Relaxed surfaces of ZnO (P63mc)

Miller indices refer to the conventional cell with roughly a = 3.2 Å, c = 5.2 Å. A slab's termination, or an adsorbate's site, needn't be the most stable one. Unless it was free, the lattice is the bulk crystal's, which may come from another functional.

A (10-10) slab with H added as an adsorbate (1 H, 12 O and 12 Zn atoms, net moment 0.8 μB), relaxed in r2SCAN with the first 12 atoms held:
25
Lattice="3.2349 5.2122 0 -3.2349 5.2122 0 0 0 20.4769" pbc="T T F"
O -1.617 7.181 5.725
O 1.617 7.181 5.725
Zn -1.617 5.373 6.088
Zn 1.617 5.373 6.088
Zn 0 2.592 6.515
Zn 0 7.804 6.515
O 0 4.553 6.694
O 0 9.765 6.694
O 0 1.939 8.481
O 0 7.151 8.481
Zn 0 5.188 8.632
Zn 0 10.4 8.632
Zn -1.609 7.77 9.378
Zn 1.609 7.77 9.378
O -1.624 4.536 9.525
O 1.623 4.536 9.525
O -1.61 7.157 11.314
O 1.611 7.158 11.314
Zn -1.545 5.198 11.391
Zn 1.546 5.199 11.39
Zn 0.001 2.735 11.961
O 0.001 4.562 12.317
Zn 0 7.674 12.322
O 0.001 9.752 12.31
H 0 10.017 13.24

A (10-10) slab (12 O and 12 Zn atoms), relaxed in r2SCAN with the first 12 atoms held:
24
Lattice="3.2349 5.2122 0 -3.2349 5.2122 0 0 0 20.4769" pbc="T T F"
O -1.617 7.181 5.725
O 1.617 7.181 5.725
Zn -1.617 5.373 6.088
Zn 1.617 5.373 6.088
Zn 0 2.592 6.515
Zn 0 7.804 6.515
O 0 4.553 6.694
O 0 9.765 6.694
O 0 1.939 8.481
O 0 7.151 8.481
Zn 0 5.188 8.632
Zn 0 10.4 8.632
Zn -1.618 7.794 9.348
Zn 1.618 7.794 9.348
O -1.618 4.546 9.496
O 1.618 4.546 9.496
O -1.616 7.161 11.284
O 1.617 7.162 11.285
Zn -1.616 5.199 11.462
Zn 1.617 5.2 11.462
Zn 0.001 2.767 11.893
Zn 0 7.987 11.892
O 0.001 4.576 12.254
O 0.001 9.794 12.255
